Relaxed crystal structures

Sr2NiMnO6 (Fm-3m), relaxed in r2SCAN+U:
{"group": "Fm-3m", "cell": {"a": 7.672}, "sites": [["Sr", "8c", 0.25, 0.25, 0.25], ["Mn", "4a", 0, 0, 0], ["Ni", "4b", 0.5, 0.5, 0.5], ["O", "24e", 0.2476, 0, 0]]}

Sr2MnFeO6 (P4/mmm), relaxed in r2SCAN+U:
{"group": "P4/mmm", "cell": {"a": 3.824, "c": 15.352}, "sites": [["Sr", "1c", 0.5, 0.5, 0], ["Sr", "2h", 0.5, 0.5, 0.247], ["Sr", "1d", 0.5, 0.5, 0.5], ["Mn", "2g", 0, 0, 0.1235], ["Fe", "2g", 0, 0, 0.3735], ["O", "1a", 0, 0, 0], ["O", "2g", 0, 0, 0.2473], ["O", "1b", 0, 0, 0.5], ["O", "4i", 0, 0.5, 0.1245], ["O", "4i", 0, 0.5, 0.3749]]}
